Relaxed point defects in Nd4N39Ti26 (C2/m)

Each is one defect in a periodic cell, named by the atoms that it adds and removes. Nearby atoms may have rearranged, and its site needn't be the most stable one. Unless it was free, the lattice is the bulk crystal's, which may come from another functional.

One interstitial H atom (HN78Nd8Ti52), relaxed in r2SCAN with the lattice free:
139
Lattice="-5.1768 0 -8.2726 -5.2249 0 8.261 -2.6003 19.5239 -0.0029" pbc="T T T"
N -6.036 1.546 -6.432
N -6.035 4.475 -6.417
N -6.102 7.511 -6.411
N -6.036 10.548 -6.413
N -6.035 13.469 -6.413
N -8.637 17.976 -6.435
Ti -6.94 3 -5.483
Ti -4.326 4.509 -5.469
Ti -6.921 5.991 -5.471
Ti -6.923 9.021 -5.47
Ti -6.94 12.016 -5.473
Ti -6.926 15.012 -5.472
Ti -4.298 1.475 -5.444
Ti -6.899 18.047 -5.447
N -7.789 1.523 -4.153
N -7.793 16.488 -4.151
N -5.182 -0.001 -4.144
N -5.192 3.034 -4.148
N -7.797 4.518 -4.148
N -5.194 6.018 -4.142
N -7.794 7.514 -4.146
N -5.195 9.014 -4.143
N -7.796 10.508 -4.145
N -5.196 12.007 -4.142
N -7.795 13.504 -4.144
N -5.194 15.003 -4.142
N -5.188 18.006 -4.144
Ti -6.11 1.478 -2.869
Ti -8.71 18.043 -2.872
Ti -8.638 3.013 -2.826
Ti -3.446 2.998 -2.822
Ti -6.06 4.511 -2.811
Ti -8.666 5.995 -2.825
Ti -3.47 5.99 -2.816
Ti -6.049 7.506 -2.816
Ti -8.666 9.024 -2.819
Ti -3.467 9.018 -2.816
Ti -6.067 10.5 -2.818
Ti -8.648 12.016 -2.818
Ti -3.446 12.009 -2.813
Ti -6.07 13.531 -2.819
Ti -8.66 15.011 -2.814
Ti -6.047 16.523 -2.825
Ti -8.679 -0.001 -2.704
Ti -3.538 -0.001 -2.734
N -6.939 -0.001 -1.964
N -1.734 -0.001 -1.885
N -4.353 1.532 -1.882
N -6.891 3.014 -1.883
N -1.68 3.007 -1.88
N -9.549 4.478 -1.882
N -4.349 4.465 -1.873
N -6.954 6.053 -1.877
N -9.489 7.513 -1.881
N -4.287 7.51 -1.874
N -6.953 8.974 -1.875
N -9.554 10.548 -1.878
N -4.353 10.547 -1.873
N -6.887 12.012 -1.877
N -9.554 13.469 -1.88
N -4.354 13.471 -1.871
N -6.949 15.056 -1.876
N -9.492 16.508 -1.886
N -4.28 16.514 -1.883
N -6.953 17.989 -1.885
H -4.38 19.521 -0.869
Nd -5.213 2.937 -0.012
Nd -10.382 2.978 -0.019
Nd -7.806 7.504 -0.012
Nd -2.607 7.506 -0.005
Nd -10.406 12.019 -0.015
Nd -5.208 12.015 -0.008
Nd -2.58 16.543 -0.011
Nd -7.814 16.585 -0.015
N -6.059 1.548 1.847
N -6.061 4.471 1.85
N -8.661 15.051 1.847
N -11.322 16.505 1.85
N -8.66 17.973 1.844
N -8.683 -0.001 1.921
N -3.477 -0.001 1.923
N -8.721 3.017 1.853
N -3.525 3.015 1.857
N -8.659 6.053 1.851
N -3.459 6.052 1.857
N -6.126 7.511 1.857
N -8.661 8.974 1.851
N -3.461 8.973 1.858
N -6.061 10.548 1.855
N -8.726 12.011 1.853
N -3.526 12.01 1.859
N -6.059 13.469 1.854
N -3.459 15.046 1.852
N -6.125 16.507 1.854
Ti -6.944 -0.001 2.673
Ti -1.74 -0.001 2.677
Ti -4.32 1.474 2.825
Ti -6.971 3 2.78
Ti -4.344 4.511 2.784
Ti -6.946 5.989 2.797
Ti -9.565 7.505 2.79
Ti -4.366 7.507 2.797
Ti -6.947 9.021 2.796
Ti -9.548 10.5 2.792
Ti -4.346 10.502 2.8
Ti -6.967 12.015 2.794
Ti -9.546 13.532 2.794
Ti -4.344 13.531 2.799
Ti -6.945 15.01 2.781
Ti -9.572 16.521 2.777
Ti -4.363 16.522 2.787
Ti -6.92 18.048 2.822
N -5.226 -0.001 4.127
N -7.813 1.516 4.12
N -5.221 3.019 4.128
N -7.819 4.519 4.122
N -5.221 6.016 4.125
N -7.821 7.515 4.122
N -5.22 9.011 4.125
N -7.82 10.51 4.122
N -5.218 12.006 4.124
N -7.821 13.505 4.122
N -5.221 15.003 4.121
N -7.822 16.503 4.125
N -5.212 17.998 4.116
Ti -6.076 1.54 5.365
Ti -6.09 13.527 5.444
Ti -6.061 16.509 5.444
Ti -8.676 17.982 5.362
Ti -6.093 4.528 5.458
Ti -6.07 7.512 5.451
Ti -6.091 10.501 5.45
Ti -8.693 14.994 5.455
N -4.383 1.555 6.387
N -6.978 6.05 6.393
N -6.978 8.973 6.391
N -6.913 12.009 6.389
N -6.972 15.043 6.388
N -6.984 17.966 6.384
